Relaxed point defects in SnGe2 (P-3m1)

Each is one defect in a periodic cell, named by the atoms that it adds and removes. Nearby atoms may have rearranged, and its site needn't be the most stable one. Unless it was free, the lattice is the bulk crystal's, which may come from another functional.

P in place of one Sn atom (Ge36PSn17), relaxed in r2SCAN:
54
Lattice="12.7031 0 0 -6.3516 11.0012 0 25.4062 14.6683 10.384" pbc="T T T"
Ge 4.243 2.443 0.372
Ge 8.46 2.443 0.372
Ge -2.12 6.12 0.372
Ge 2.12 6.12 0.372
Ge 6.352 6.112 0.379
Ge -4.229 9.772 0.372
Ge 0 9.779 0.38
Ge 4.229 9.772 0.372
Ge 12.703 2.445 0.506
Sn 10.617 6.101 3.022
Sn 14.79 6.101 3.022
Sn 19.055 6.112 3.033
Sn 4.229 9.811 3.022
Sn 8.475 9.811 3.022
Sn 12.703 9.779 3.033
Sn 2.142 13.425 3.022
P 6.352 13.446 3.043
Sn 10.561 13.425 3.022
Ge 6.352 11.147 3.901
Ge 4.36 14.595 3.901
Ge 8.343 14.595 3.901
Ge 12.703 7.344 3.978
Ge 16.94 7.333 3.97
Ge 21.17 7.333 3.97
Ge 10.594 10.996 3.978
Ge 14.812 10.996 3.978
Ge 12.703 14.671 3.97
Ge 14.82 11.001 6.431
Ge 19.055 11.038 6.392
Ge 23.289 11.001 6.431
Ge 12.703 14.663 6.422
Ge 16.969 14.65 6.392
Ge 21.14 14.65 6.392
Ge 10.582 18.338 6.422
Ge 14.825 18.338 6.422
Ge 19.055 18.336 6.431
Sn 14.822 15.89 7.339
Sn 23.288 15.89 7.339
Sn 12.703 19.559 7.339
Sn 21.173 12.223 7.358
Sn 25.406 12.222 7.357
Sn 29.639 12.223 7.358
Sn 19.055 15.892 7.358
Sn 16.939 19.558 7.357
Sn 21.171 19.558 7.357
Ge 27.536 15.883 10.038
Ge 31.758 15.885 10.012
Ge 35.98 15.883 10.038
Ge 25.406 19.572 10.038
Ge 29.642 19.558 10.012
Ge 33.874 19.558 10.012
Ge 23.294 23.228 10.012
Ge 27.518 23.228 10.012
Ge 31.758 23.224 10.012

P in place of one Ge atom (Ge35PSn18), relaxed in r2SCAN:
54
Lattice="12.7031 0 0 -6.3516 11.0012 0 25.4062 14.6683 10.384" pbc="T T T"
Ge 0 2.425 0.357
Ge 4.238 2.447 0.371
Ge 8.465 2.447 0.371
Ge -2.122 6.109 0.373
Ge 2.122 6.109 0.373
Ge 6.352 6.107 0.371
Ge -4.251 9.789 0.357
Ge 0 9.785 0.373
Ge 4.251 9.789 0.357
Sn 6.352 6.102 3.023
Sn 10.592 6.115 3.027
Sn 14.814 6.115 3.027
Sn 8.467 9.78 3.032
Sn 12.703 9.772 3.027
Sn 16.939 9.78 3.032
Sn 6.352 13.444 3.032
Sn 2.109 13.451 3.023
Sn 10.594 13.451 3.023
Ge 12.703 7.334 3.97
Ge 16.953 7.327 3.978
Ge 21.156 7.327 3.978
Ge 10.584 11.018 3.978
Ge 14.822 11.018 3.978
P 19.055 11.001 3.963
Ge 8.482 14.658 3.978
Ge 12.703 14.668 3.97
Ge 16.924 14.658 3.978
Ge 14.814 10.996 6.429
Ge 19.055 11.001 6.38
Ge 23.295 10.996 6.429
Ge 12.703 14.668 6.421
Ge 16.939 14.676 6.429
Ge 21.17 14.676 6.429
Ge 10.578 18.333 6.429
Ge 14.828 18.333 6.429
Ge 19.055 18.335 6.423
Sn 16.926 12.23 7.34
Sn 21.183 12.23 7.34
Sn 12.703 19.544 7.34
Sn 25.406 12.228 7.353
Sn 14.816 15.888 7.353
Sn 19.055 15.896 7.359
Sn 23.293 15.888 7.353
Sn 16.942 19.555 7.359
Sn 21.168 19.555 7.359
Ge 27.532 15.895 10.006
Ge 31.758 15.893 10.011
Ge 35.984 15.895 10.006
Ge 25.406 19.568 10.016
Ge 29.642 19.557 10.011
Ge 33.873 19.557 10.011
Ge 23.298 23.22 10.016
Ge 27.514 23.22 10.016
Ge 31.758 23.215 10.006
